Relaxed structures from a DFT study of interstitial H near the interface of SiO2 on Si(110)

They can include metastable forms and reference structures, such as a clean host or a free molecule. Learned potentials proposed many of the starting structures, and made any amorphous part.

A periodic cell (H7O73Si152, charge +1), relaxed in r2SCAN:
232
Lattice="10.8886 0 0 0 11.5491 0 -0.1241 0.8352 31.0585" pbc="T T T"
Si 1.514 4.095 0.513
Si 1.491 0.318 0.587
Si 7.905 2.156 0.6
Si 7.942 6.074 0.626
Si 2.898 2.199 0.745
Si 2.855 6.045 0.659
Si 1.427 7.898 0.653
Si 2.713 9.869 0.676
Si 6.614 0.205 0.813
Si 6.651 4.129 0.826
Si 6.678 8.033 0.841
Si 8.058 9.927 0.79
Si 9.479 2.198 2.405
Si 0.012 4.104 2.407
Si 9.512 6.034 2.429
Si -0.005 0.305 2.463
Si 10.868 7.956 2.531
Si 9.534 9.91 2.602
Si 5.336 0.251 2.747
Si 4.057 6.031 2.679
Si 3.979 9.89 2.668
Si 4.037 2.204 2.773
Si 5.389 4.112 2.766
Si 5.361 7.991 2.758
Si 8.185 2.193 4.436
Si 1.254 4.105 4.449
Si 8.194 6.016 4.443
Si 1.259 0.299 4.48
Si 2.605 6.022 4.508
Si 1.276 7.962 4.511
Si 6.874 7.969 4.542
Si 2.586 9.915 4.528
Si 8.185 9.921 4.546
Si 6.807 0.277 4.559
Si 2.627 2.203 4.604
Si 6.825 4.109 4.579
Si 5.212 7.968 6.17
Si 9.489 2.193 6.414
Si 10.848 4.117 6.423
Si 3.987 5.981 6.415
Si 9.503 6.047 6.414
Si 3.984 9.955 6.423
Si 5.425 0.281 6.465
Si 10.854 0.278 6.451
Si 4.044 2.2 6.487
Si 5.433 4.113 6.475
Si 10.857 7.966 6.466
Si 9.513 9.895 6.478
H 5.804 7.988 7.65
Si 1.345 0.271 8.377
Si 6.751 0.28 8.409
Si 2.704 2.199 8.411
Si 8.132 2.196 8.35
Si 1.337 4.121 8.357
Si 6.755 4.111 8.416
Si 8.172 5.993 8.366
Si 2.703 6.051 8.39
Si 1.338 7.968 8.388
Si 2.704 9.886 8.407
Si 8.177 9.953 8.413
Si 6.981 7.97 8.723
Si -0.008 0.281 10.314
Si 4.05 2.197 10.341
Si 9.499 2.194 10.279
Si -0.017 4.115 10.29
Si 5.418 4.116 10.348
Si 4.063 6.039 10.322
Si 9.518 6.045 10.308
Si -0.009 7.971 10.328
Si 4.061 9.902 10.348
Si 9.531 9.903 10.344
Si 5.417 11.825 10.343
Si 5.412 7.972 10.462
Si 8.146 2.192 12.212
Si 1.334 4.128 12.224
Si 8.151 6.045 12.232
Si 2.7 6.051 12.242
Si 2.685 2.197 12.255
Si 6.789 4.12 12.259
Si 1.338 7.975 12.273
Si 2.7 9.897 12.283
Si 8.165 9.901 12.262
Si 1.335 11.817 12.255
Si 6.79 11.811 12.251
Si 6.805 7.982 12.355
Si 4.072 2.182 14.149
Si 9.522 2.19 14.116
Si -0.022 4.119 14.147
Si 9.507 6.055 14.148
Si 5.414 4.111 14.175
Si 4.084 6.064 14.151
Si -0.018 7.974 14.211
Si 4.038 9.904 14.241
Si 9.506 9.892 14.196
Si -0.018 11.816 14.186
Si 5.421 11.82 14.166
Si 5.413 7.993 14.261
Si 8.21 2.198 16.047
Si 1.459 4.101 15.979
Si 8.075 6.049 16.01
Si 2.714 6.062 16.045
Si 2.773 2.162 16.092
Si 6.784 4.093 16.083
Si 8.081 9.906 16.076
Si 1.324 11.849 16.129
Si 6.784 11.853 16.076
Si 1.302 7.966 16.178
Si 6.713 7.987 16.228
Si 2.669 9.898 16.194
Si 9.503 5.939 17.831
Si 0.171 4.19 17.88
Si 4.118 2.179 18.039
Si 9.63 2.328 17.953
Si 5.449 4.11 18.041
Si 4.025 5.986 17.986
Si 10.684 7.96 18.03
Si 9.42 9.958 17.98
Si 5.457 11.796 18.022
Si -0.052 11.82 18.066
Si 5.284 7.936 18.181
Si 3.993 9.973 18.181
O 8.576 2.765 19.146
O 8.582 5.519 19.141
H 3.206 2.182 19.222
O 0.998 4.332 19.313
O 3.074 5.959 19.325
O 6.438 11.707 19.34
O 6.363 4.14 19.42
O 8.531 10.077 19.368
O 0.861 11.607 19.418
O 6.091 7.66 19.606
O 3.127 10.282 19.559
Si 7.95 4.145 19.733
Si 1.897 5.331 20.23
Si 0.277 7.922 20.322
Si 7.433 10.842 20.273
Si 1.768 10.66 20.378
O 1.021 6.558 20.813
O 1.059 9.267 20.779
H 9.834 7.95 20.954
Si 6.101 8.181 21.134
O 6.651 9.703 21.113
O 8.299 4.131 21.283
O 8.097 11.884 21.31
O 2.511 4.51 21.462
O 1.968 11.467 21.749
O 4.614 8.219 21.789
O 6.973 7.199 22.101
O 3.12 2.103 22.38
O 4.966 3.992 22.368
Si 3.373 3.693 22.53
Si 8.743 4.607 22.742
Si 7.713 0.839 22.8
O 6.62 2.021 22.791
O 9.192 6.171 22.812
Si 2.102 0.986 22.954
O 9.989 3.732 23.25
Si 8.095 7.273 23.286
O 0.728 1.701 23.427
Si 6.097 3.42 23.395
Si 4.434 8.339 23.397
O 8.408 8.867 23.452
O 9.049 1.285 23.561
O 7.386 4.377 23.617
O 7.027 11.175 23.586
O 3.183 9.271 23.768
Si 10.229 2.297 23.967
O 4.125 6.861 24.005
O 5.806 8.939 24.031
O 2.943 4.062 24.058
Si 7.22 9.716 24.203
O 2.694 11.777 24.261
H 0.343 9.232 24.588
O 0.768 10.091 24.609
O 5.35 3.275 24.837
O 7.814 6.849 24.845
Si 2.369 10.266 24.755
Si 3.901 3.802 25.348
Si 3.61 6.696 25.536
O 10.138 2.535 25.576
O 2.005 6.957 25.626
O 7.579 9.915 25.768
O 10.285 7.165 25.906
O 9.077 4.886 26.125
O 4.004 5.234 26.109
Si 8.809 6.479 26.071
H 6.689 0.714 26.292
O 3.257 2.682 26.304
O 2.835 10.016 26.292
O 4.364 7.848 26.373
Si 9.462 3.437 26.734
Si 0.805 7.026 26.702
Si 6.757 10.889 26.786
O 5.283 10.295 26.964
Si 4.054 9.281 27.059
O 8.116 2.8 27.389
O 8.137 7.037 27.43
O 1.356 1.293 27.561
O 0.875 5.735 27.646
Si 2.633 2.265 27.719
O 1.014 8.283 27.685
O 10.459 3.572 28.008
O 7.457 10.854 28.247
O 9.845 12.013 28.339
O 2.162 3.606 28.507
O 9.676 9.408 28.49
O 3.716 1.462 28.622
Si 0.785 4.45 28.595
O 3.838 8.902 28.625
Si 7.434 3.349 28.75
O 7.349 4.948 28.71
Si 0.524 12.11 28.731
O 5.915 2.821 28.839
Si 7.404 6.547 28.772
Si 0.35 9.166 28.84
O 5.899 7.147 28.858
O 1.098 10.604 28.919
Si 8.919 10.788 28.876
Si 4.742 7.993 29.616
Si 4.79 2.038 29.677
O 8.285 2.906 30.074
O 0.548 4.874 30.143
O 8.281 6.976 30.084
O 0.654 1.326 30.161
O 0.462 8.495 30.309
O 3.748 6.987 30.415
O 5.507 0.871 30.54
O 8.852 10.867 30.489
O 5.487 8.99 30.649
H 3.532 10.701 30.595
O 4.007 3.023 30.7
H 5.555 5.038 30.766

A periodic cell (H7O73Si152, charge +1), relaxed in r2SCAN:
232
Lattice="10.8886 0 0 0 11.5491 0 -0.1241 0.8352 31.0585" pbc="T T T"
Si 1.528 4.092 0.513
Si 1.507 0.312 0.589
Si 7.927 2.151 0.603
Si 7.965 6.076 0.622
Si 2.912 2.196 0.745
Si 2.871 6.042 0.662
Si 1.443 7.894 0.654
Si 2.729 9.864 0.684
Si 6.632 0.201 0.815
Si 6.678 4.128 0.826
Si 6.694 8.029 0.844
Si 8.075 9.921 0.787
Si 9.505 2.191 2.409
Si 0.03 4.104 2.41
Si 9.527 6.033 2.43
Si 0.018 0.292 2.47
Si -0.001 7.953 2.536
Si 9.547 9.901 2.604
Si 5.348 0.246 2.745
Si 4.077 6.037 2.681
Si 3.998 9.879 2.674
Si 4.061 2.207 2.767
Si 5.409 4.117 2.761
Si 5.389 7.992 2.764
Si 8.192 2.192 4.427
Si 1.28 4.113 4.449
Si 8.194 6.03 4.434
Si 1.316 0.287 4.47
Si 2.64 6.027 4.523
Si 1.3 7.958 4.515
Si 8.177 9.902 4.537
Si 6.821 0.272 4.555
Si 2.651 2.208 4.595
Si 6.839 4.112 4.579
Si 6.841 7.958 4.585
Si 2.642 9.892 4.561
Si 0.013 0.311 6.426
Si 9.503 2.202 6.396
Si 10.857 4.127 6.411
Si 4.02 5.994 6.431
Si 9.498 6.05 6.402
Si 5.366 7.928 6.422
Si 9.575 9.925 6.42
Si 5.43 0.265 6.453
Si 4.056 2.189 6.48
Si 5.436 4.104 6.469
Si -0.019 7.96 6.467
Si 4.048 9.893 6.463
Si 8.159 2.216 8.346
Si 1.331 4.113 8.35
H 7.451 8.931 8.319
Si 1.356 0.277 8.372
Si 6.745 0.339 8.399
Si 2.713 2.201 8.404
Si 6.758 4.096 8.407
Si 2.699 6.031 8.38
Si 8.165 5.977 8.354
Si 6.536 7.642 8.42
Si 1.352 7.963 8.385
Si 2.706 9.892 8.399
Si 8.371 10.217 8.395
Si 0.014 0.3 10.315
Si 4.052 2.189 10.337
Si 9.505 2.2 10.284
Si -0.023 4.125 10.283
Si 5.42 4.109 10.344
Si 4.026 6.01 10.329
Si 9.501 6.05 10.295
Si -0.002 7.961 10.314
Si 4.047 9.897 10.338
Si 5.419 11.814 10.343
Si 5.367 7.948 10.414
Si 9.565 9.91 10.372
Si 8.145 2.191 12.21
Si 1.321 4.12 12.222
Si 8.148 6.041 12.221
Si 6.788 11.812 12.249
Si 2.689 2.199 12.252
Si 6.787 4.117 12.255
Si 2.684 6.038 12.253
Si 1.334 7.971 12.269
Si 6.795 7.97 12.294
Si 2.701 9.894 12.281
Si 8.15 9.896 12.253
Si 1.345 11.819 12.261
Si 4.073 2.18 14.147
Si 9.518 2.184 14.115
Si -0.03 4.113 14.145
Si 4.084 6.061 14.148
Si 9.502 6.052 14.139
Si 5.414 4.108 14.172
Si -0.02 7.969 14.206
Si 5.417 7.989 14.225
Si 4.038 9.898 14.234
Si 9.499 9.883 14.187
Si -0.023 11.809 14.181
Si 5.417 11.816 14.163
Si 8.206 2.192 16.044
Si 1.458 4.099 15.973
Si 8.073 6.045 16.003
Si 2.715 6.059 16.042
Si 2.769 2.157 16.086
Si 6.783 4.089 16.08
Si 8.078 9.899 16.068
Si 1.323 11.841 16.123
Si 6.782 11.847 16.073
Si 1.301 7.961 16.174
Si 6.707 7.981 16.205
Si 2.67 9.891 16.189
Si 9.502 5.934 17.825
Si 9.631 2.322 17.947
Si 0.171 4.185 17.875
Si 4.116 2.173 18.034
Si 5.448 4.104 18.038
Si 4.025 5.98 17.985
Si 10.684 7.954 18.026
Si 9.419 9.951 17.972
Si 5.455 11.79 18.018
Si -0.052 11.813 18.061
Si 5.284 7.931 18.171
Si 3.992 9.966 18.176
O 8.576 2.758 19.14
O 8.578 5.513 19.131
H 3.204 2.176 19.217
O 0.999 4.327 19.308
O 3.074 5.954 19.323
O 6.437 11.705 19.335
O 6.362 4.13 19.416
O 8.529 10.073 19.358
O 0.861 11.598 19.413
O 6.096 7.66 19.595
O 3.126 10.273 19.554
Si 7.95 4.138 19.728
Si 1.897 5.324 20.228
Si 0.276 7.915 20.318
Si 7.434 10.839 20.267
Si 1.768 10.653 20.374
O 1.019 6.551 20.809
O 1.058 9.259 20.776
H 9.832 7.943 20.947
Si 6.107 8.176 21.125
O 6.653 9.699 21.106
O 8.306 4.125 21.276
O 8.102 11.879 21.302
O 2.512 4.502 21.458
O 1.969 11.46 21.744
O 4.621 8.21 21.783
O 6.983 7.195 22.091
O 3.123 2.095 22.374
O 4.969 3.985 22.36
Si 3.376 3.685 22.526
Si 8.749 4.602 22.736
Si 7.719 0.834 22.794
O 6.628 2.017 22.782
O 9.2 6.166 22.803
Si 2.106 0.978 22.95
O 9.994 3.725 23.244
Si 8.104 7.269 23.278
O 0.733 1.695 23.422
Si 6.102 3.416 23.386
Si 4.443 8.333 23.391
O 8.416 8.864 23.442
O 9.055 1.279 23.555
O 7.389 4.375 23.608
O 7.032 11.17 23.577
O 3.194 9.266 23.763
Si 10.234 2.292 23.962
O 4.134 6.856 24.001
O 5.816 8.932 24.024
O 2.949 4.054 24.054
Si 7.229 9.711 24.195
O 2.7 11.77 24.255
H 0.353 9.222 24.604
O 0.78 10.081 24.609
O 5.357 3.269 24.829
O 7.828 6.846 24.838
Si 2.38 10.259 24.753
Si 3.909 3.796 25.344
Si 3.621 6.692 25.533
O 10.146 2.53 25.571
O 2.017 6.955 25.624
O 7.59 9.911 25.759
O 10.298 7.161 25.904
O 9.089 4.882 26.12
O 4.013 5.228 26.103
Si 8.821 6.476 26.067
H 6.698 0.709 26.285
O 3.268 2.676 26.3
O 2.852 10.008 26.289
O 4.379 7.841 26.369
Si 9.474 3.434 26.731
Si 0.818 7.023 26.701
Si 6.771 10.885 26.781
O 5.298 10.287 26.963
Si 4.069 9.274 27.058
O 8.131 2.796 27.39
O 8.147 7.034 27.424
O 1.373 1.289 27.562
O 0.889 5.733 27.646
Si 2.649 2.262 27.718
O 1.027 8.28 27.684
O 10.475 3.569 28.003
O 7.475 10.852 28.24
O 9.863 12.011 28.337
O 2.178 3.604 28.504
O 9.69 9.406 28.489
O 3.735 1.46 28.62
Si 0.8 4.447 28.593
O 3.854 8.895 28.624
O 7.373 4.946 28.711
Si 0.54 12.106 28.733
O 5.931 2.823 28.84
Si 7.451 3.346 28.752
Si 7.421 6.545 28.77
Si 0.364 9.163 28.842
O 5.915 7.141 28.859
O 1.114 10.599 28.919
Si 8.935 10.787 28.873
Si 4.758 7.988 29.618
Si 4.807 2.038 29.677
O 8.303 2.9 30.075
O 0.563 4.869 30.142
O 8.302 6.977 30.079
O 0.671 1.321 30.162
O 0.476 8.492 30.31
O 3.764 6.982 30.417
O 5.526 0.872 30.539
O 8.867 10.868 30.486
H 3.553 10.697 30.607
O 4.019 3.02 30.698
O 5.503 8.985 30.65
H 5.582 5.028 30.766

A periodic cell (H7O73Si152, charge +1), relaxed in r2SCAN:
232
Lattice="10.8886 0 0 0 11.5491 0 -0.1241 0.8352 31.0585" pbc="T T T"
Si 1.519 4.092 0.514
Si 1.495 0.308 0.59
Si 7.912 2.152 0.607
Si 7.944 6.071 0.621
Si 2.901 2.192 0.743
Si 2.862 6.038 0.664
Si 1.43 7.888 0.651
Si 2.716 9.859 0.675
Si 6.623 0.196 0.809
Si 6.656 4.124 0.827
Si 6.677 8.025 0.841
Si 8.063 9.912 0.79
Si 9.497 2.194 2.409
Si 0.017 4.113 2.408
Si 9.502 6.029 2.427
Si 0.002 0.289 2.47
Si 10.869 7.94 2.527
Si 9.538 9.896 2.604
Si 5.327 0.24 2.736
Si 4.062 6.033 2.686
Si 3.982 9.867 2.667
Si 4.042 2.205 2.769
Si 5.394 4.114 2.767
Si 5.377 7.983 2.762
Si 8.193 2.207 4.434
Si 8.192 6.032 4.446
Si 1.275 0.272 4.485
Si 6.859 0.26 4.509
Si 1.26 4.135 4.45
Si 2.65 6.034 4.546
Si 1.268 7.934 4.509
Si 2.589 9.867 4.527
Si 8.187 9.869 4.548
Si 2.595 2.213 4.573
Si 6.83 4.119 4.581
Si 6.823 7.953 4.584
Si 5.208 0.27 6.153
Si 10.861 0.265 6.449
Si 9.509 2.185 6.403
Si 10.851 4.121 6.422
Si 9.49 6.04 6.426
Si 3.986 9.831 6.422
Si 3.994 2.253 6.457
Si 5.44 4.122 6.477
Si 4.05 6.034 6.455
Si 5.431 7.956 6.479
Si 10.858 7.953 6.472
Si 9.516 9.889 6.481
H 5.879 11.732 7.59
Si 1.34 0.263 8.378
Si 2.701 2.184 8.415
Si 8.183 2.247 8.362
Si 1.34 4.115 8.356
Si 6.761 4.124 8.419
Si 2.712 6.036 8.39
Si 8.133 6.044 8.36
Si 1.351 7.959 8.392
Si 6.754 7.958 8.429
Si 8.188 9.829 8.422
Si 2.708 9.895 8.407
Si 6.994 0.266 8.717
Si 4.062 2.2 10.341
Si 9.528 2.196 10.307
Si -0.011 4.128 10.293
Si 4.058 6.04 10.325
Si 9.502 6.045 10.286
Si 0.005 7.95 10.334
Si 4.063 9.877 10.348
Si 9.539 9.873 10.349
Si -0.009 11.811 10.314
Si 5.423 4.121 10.35
Si 5.425 7.96 10.369
Si 5.408 11.813 10.435
Si 8.152 2.192 12.225
Si 1.339 4.126 12.227
Si 8.155 6.045 12.221
Si 2.686 2.189 12.252
Si 6.794 4.119 12.261
Si 2.71 6.042 12.25
Si 1.347 7.962 12.28
Si 6.791 7.97 12.295
Si 2.705 9.889 12.285
Si 8.168 9.878 12.264
Si 1.338 11.806 12.253
Si 6.811 11.802 12.312
Si 4.075 2.176 14.149
Si 9.531 2.185 14.125
Si -0.018 4.116 14.148
Si 9.507 6.05 14.142
Si 5.419 4.103 14.178
Si 4.092 6.058 14.156
Si -0.011 7.964 14.216
Si 5.424 7.984 14.23
Si 4.043 9.891 14.242
Si 9.51 9.879 14.197
Si -0.015 11.806 14.184
Si 5.42 11.812 14.203
Si 1.463 4.098 15.98
Si 8.079 6.042 16.007
Si 2.721 6.056 16.049
Si 2.773 2.155 16.09
Si 8.216 2.192 16.054
Si 6.789 4.085 16.085
Si 8.085 9.896 16.077
Si 1.328 11.838 16.127
Si 6.793 11.845 16.101
Si 1.306 7.956 16.184
Si 6.714 7.979 16.21
Si 2.674 9.887 16.195
Si 9.505 5.931 17.831
Si 0.176 4.184 17.881
Si 4.119 2.172 18.038
Si 9.638 2.32 17.956
Si 5.453 4.101 18.043
Si 4.032 5.979 17.99
Si 10.687 7.951 18.035
Si 9.423 9.949 17.981
Si 5.459 11.79 18.038
Si -0.046 11.81 18.066
Si 5.291 7.929 18.175
Si 3.997 9.963 18.183
O 8.582 5.508 19.138
H 3.204 2.18 19.219
O 8.584 2.754 19.151
O 1.005 4.329 19.312
O 3.082 5.955 19.33
O 6.367 4.124 19.421
O 8.528 10.076 19.363
O 0.868 11.596 19.417
O 6.429 11.705 19.363
O 6.103 7.658 19.6
O 3.13 10.265 19.562
Si 7.954 4.133 19.735
Si 1.904 5.325 20.232
Si 0.279 7.912 20.326
Si 7.436 10.835 20.28
Si 1.772 10.649 20.379
O 1.026 6.55 20.817
O 1.058 9.258 20.783
H 9.836 7.938 20.958
Si 6.109 8.17 21.131
O 6.661 9.691 21.12
O 8.304 4.123 21.284
O 8.108 11.873 21.317
O 2.518 4.501 21.461
O 1.972 11.457 21.749
O 4.622 8.204 21.785
O 6.981 7.187 22.097
O 3.124 2.093 22.379
O 4.972 3.98 22.369
Si 3.378 3.683 22.53
Si 8.749 4.596 22.744
Si 7.719 0.828 22.807
O 6.627 2.01 22.794
O 9.199 6.16 22.814
Si 2.107 0.976 22.954
O 9.994 3.719 23.25
Si 8.101 7.262 23.284
O 0.734 1.69 23.429
Si 6.102 3.409 23.396
Si 4.439 8.327 23.393
O 8.414 8.857 23.453
O 9.054 1.274 23.57
O 7.391 4.367 23.619
O 7.031 11.164 23.589
O 3.19 9.261 23.763
Si 10.235 2.287 23.97
O 4.128 6.85 24.002
O 5.812 8.926 24.029
O 2.948 4.052 24.057
Si 7.225 9.704 24.204
O 2.701 11.767 24.26
H 0.352 9.22 24.578
O 0.776 10.08 24.604
O 5.354 3.265 24.838
O 7.818 6.838 24.843
Si 2.376 10.255 24.751
Si 3.905 3.792 25.348
Si 3.614 6.687 25.534
O 10.147 2.528 25.579
O 2.01 6.95 25.624
O 7.581 9.902 25.77
O 10.289 7.153 25.904
O 9.08 4.876 26.126
O 4.006 5.224 26.108
Si 8.812 6.469 26.07
O 3.259 2.673 26.303
O 2.842 10.003 26.289
H 6.689 12.251 26.289
O 4.371 7.837 26.37
Si 9.468 3.429 26.736
Si 0.809 7.018 26.699
Si 6.76 10.878 26.787
O 5.287 10.282 26.971
Si 4.058 9.268 27.059
O 8.124 2.789 27.393
O 8.14 7.028 27.427
O 1.36 1.286 27.563
O 0.883 5.729 27.646
Si 2.638 2.257 27.718
O 1.015 8.277 27.681
O 10.464 3.567 28.011
O 7.462 10.849 28.247
O 9.85 12.007 28.341
O 2.168 3.599 28.508
O 9.678 9.402 28.492
O 3.723 1.453 28.62
Si 0.792 4.445 28.595
O 3.837 8.886 28.624
O 7.357 4.94 28.71
Si 0.528 12.103 28.734
O 5.92 2.816 28.838
Si 7.44 3.341 28.752
Si 7.409 6.539 28.77
Si 0.353 9.158 28.839
O 5.904 7.138 28.86
O 1.102 10.595 28.92
Si 8.923 10.783 28.877
Si 4.747 7.984 29.617
Si 4.795 2.031 29.675
O 8.287 2.897 30.08
O 0.555 4.868 30.143
O 8.288 6.968 30.081
O 0.658 1.317 30.164
O 0.466 8.485 30.306
O 3.758 6.978 30.423
O 5.518 0.866 30.536
O 8.857 10.864 30.49
O 5.49 8.988 30.644
H 3.536 10.695 30.595
O 4.009 3.013 30.698
H 5.56 5.018 30.766

A periodic cell (H7O73Si152, charge +1), relaxed in r2SCAN:
232
Lattice="10.8886 0 0 0 11.5491 0 -0.1241 0.8352 31.0585" pbc="T T T"
Si 1.544 4.091 0.508
Si 1.519 0.312 0.587
Si 7.941 2.152 0.604
Si 7.976 6.072 0.622
Si 2.925 2.194 0.742
Si 2.885 6.039 0.66
Si 1.455 7.889 0.653
Si 2.739 9.862 0.663
Si 6.647 0.201 0.812
Si 6.687 4.125 0.829
Si 6.707 8.028 0.839
Si 8.089 9.918 0.79
Si 9.527 2.199 2.404
Si 0.057 4.107 2.41
Si 9.544 6.025 2.425
Si 0.031 0.293 2.472
Si 0.013 7.948 2.535
Si 4.017 9.877 2.649
Si 9.566 9.9 2.602
Si 5.362 0.249 2.741
Si 4.083 6.029 2.683
Si 4.063 2.202 2.77
Si 5.417 4.11 2.765
Si 5.398 7.979 2.754
Si 8.22 2.205 4.422
Si 8.223 6.015 4.432
Si 1.297 0.293 4.494
Si 6.866 0.28 4.526
Si 1.291 4.118 4.462
Si 2.668 6.026 4.541
Si 1.303 7.936 4.523
Si 2.609 9.889 4.507
Si 8.206 9.892 4.535
Si 2.65 2.205 4.601
Si 6.846 4.111 4.584
Si 6.877 7.945 4.551
Si 4.282 9.888 6.142
Si 5.497 0.325 6.438
Si 10.851 0.264 6.44
Si 9.5 2.191 6.414
Si 10.859 4.117 6.421
Si 4.057 6.026 6.448
Si 9.498 6.036 6.424
Si 4.057 2.2 6.48
Si 5.446 4.113 6.484
Si 5.497 7.902 6.451
Si 10.851 7.961 6.459
Si 9.505 9.888 6.485
H 3.587 9.889 7.573
Si 1.294 0.322 8.392
Si 6.776 0.256 8.41
Si 2.72 2.199 8.414
Si 8.135 2.19 8.354
Si 1.338 4.114 8.354
Si 6.774 4.114 8.415
Si 2.724 6.027 8.393
Si 8.132 6.041 8.361
Si 1.294 7.9 8.407
Si 6.773 7.971 8.428
Si 8.14 9.887 8.402
Si 2.483 9.887 8.722
Si 4.05 2.195 10.349
Si 9.486 2.198 10.289
Si -0.027 4.117 10.286
Si 5.42 4.114 10.342
Si 4.054 6.033 10.334
Si 9.482 6.03 10.294
Si 9.497 9.883 10.325
Si 5.41 11.822 10.334
Si 10.84 11.82 10.337
Si 5.413 7.955 10.359
Si 10.844 7.95 10.355
Si 4.065 9.887 10.451
Si 8.13 2.187 12.219
Si 1.32 4.121 12.223
Si 2.691 6.039 12.25
Si 8.134 6.039 12.227
Si 6.78 11.8 12.248
Si 2.673 2.191 12.256
Si 6.774 4.114 12.264
Si 1.324 7.958 12.288
Si 6.777 7.972 12.291
Si 2.675 9.889 12.349
Si 8.148 9.885 12.253
Si 1.319 11.812 12.265
Si 9.509 2.183 14.12
Si -0.035 4.112 14.146
Si 9.489 6.046 14.144
Si 4.06 2.172 14.152
Si 5.401 4.101 14.179
Si 4.074 6.056 14.156
Si -0.034 7.962 14.221
Si 5.41 7.981 14.229
Si 9.49 9.88 14.19
Si -0.036 11.807 14.192
Si 5.411 11.812 14.167
Si 4.034 9.893 14.276
Si 1.448 4.094 15.979
Si 8.065 6.038 16.01
Si 2.76 2.153 16.093
Si 8.2 2.19 16.052
Si 6.772 4.083 16.087
Si 2.705 6.054 16.051
Si 8.071 9.895 16.073
Si 1.313 11.838 16.132
Si 6.776 11.844 16.077
Si 1.291 7.954 16.186
Si 6.702 7.975 16.208
Si 2.658 9.887 16.215
Si 9.493 5.927 17.832
Si 0.164 4.18 17.884
Si 4.107 2.168 18.04
Si 9.624 2.317 17.956
Si 5.439 4.099 18.046
Si 4.019 5.977 17.992
Si 10.674 7.948 18.036
Si 9.412 9.946 17.977
Si 5.449 11.787 18.023
Si -0.058 11.807 18.07
Si 5.28 7.927 18.175
Si 3.988 9.962 18.192
O 8.567 2.752 19.147
O 8.568 5.507 19.139
H 3.195 2.17 19.223
O 0.995 4.324 19.314
O 3.069 5.955 19.331
O 6.433 11.704 19.34
O 6.353 4.125 19.425
O 8.522 10.068 19.363
O 0.86 11.589 19.418
O 6.098 7.656 19.597
O 3.13 10.269 19.575
Si 7.941 4.132 19.734
Si 1.893 5.321 20.234
Si 0.271 7.91 20.327
Si 7.429 10.837 20.271
Si 1.766 10.647 20.383
O 1.013 6.545 20.818
O 1.056 9.254 20.784
H 9.829 7.942 20.96
Si 6.107 8.172 21.127
O 6.648 9.697 21.111
O 8.299 4.119 21.282
O 8.1 11.877 21.306
O 2.511 4.498 21.464
O 4.621 8.203 21.785
O 1.965 11.456 21.752
O 6.984 7.193 22.093
O 3.126 2.091 22.38
O 4.97 3.983 22.366
Si 3.377 3.682 22.53
Si 8.748 4.598 22.739
Si 7.719 0.832 22.798
O 6.629 2.015 22.788
O 9.201 6.162 22.803
Si 2.107 0.976 22.955
O 9.993 3.722 23.245
Si 8.107 7.267 23.277
O 0.736 1.694 23.426
Si 6.103 3.413 23.392
Si 4.445 8.329 23.393
O 8.419 8.862 23.442
O 9.056 1.275 23.559
O 7.391 4.373 23.616
O 7.033 11.168 23.582
O 3.197 9.262 23.766
Si 10.236 2.289 23.964
O 4.139 6.851 24.004
O 5.819 8.928 24.025
O 2.951 4.051 24.059
Si 7.232 9.708 24.196
O 2.702 11.767 24.261
H 0.36 9.214 24.597
O 0.782 10.075 24.614
O 5.359 3.266 24.835
O 7.835 6.845 24.839
Si 2.382 10.255 24.756
Si 3.912 3.793 25.348
Si 3.628 6.689 25.536
O 10.152 2.527 25.573
O 2.024 6.955 25.626
O 7.594 9.906 25.76
O 10.306 7.159 25.903
O 9.097 4.88 26.121
O 4.016 5.225 26.108
Si 8.829 6.474 26.066
H 6.708 0.706 26.286
O 3.272 2.673 26.306
O 2.855 10.005 26.292
O 4.386 7.839 26.371
Si 9.482 3.432 26.731
Si 0.824 7.02 26.702
Si 6.777 10.881 26.78
O 5.302 10.287 26.962
Si 4.075 9.272 27.058
O 8.138 2.793 27.389
O 8.159 7.032 27.424
O 1.379 1.284 27.567
O 0.897 5.728 27.646
Si 2.655 2.258 27.723
O 1.033 8.275 27.688
O 10.481 3.567 28.005
O 7.479 10.846 28.24
O 9.868 12.006 28.336
O 2.183 3.599 28.511
O 9.696 9.401 28.49
O 3.742 1.456 28.625
Si 0.806 4.444 28.594
O 3.862 8.892 28.624
Si 7.459 3.344 28.749
O 7.379 4.943 28.708
Si 0.544 12.103 28.736
O 5.939 2.82 28.836
Si 7.43 6.542 28.768
Si 0.369 9.158 28.844
O 5.925 7.14 28.855
O 1.118 10.596 28.925
Si 8.94 10.783 28.872
Si 4.773 7.989 29.614
Si 4.819 2.034 29.676
O 8.31 2.9 30.074
O 0.57 4.868 30.143
O 8.31 6.971 30.078
O 0.671 1.318 30.166
O 0.48 8.488 30.313
O 3.785 6.984 30.423
O 5.544 0.869 30.535
O 8.875 10.866 30.485
O 5.524 8.991 30.638
H 3.562 10.696 30.586
O 4.037 3.016 30.702
H 5.594 5.025 30.766
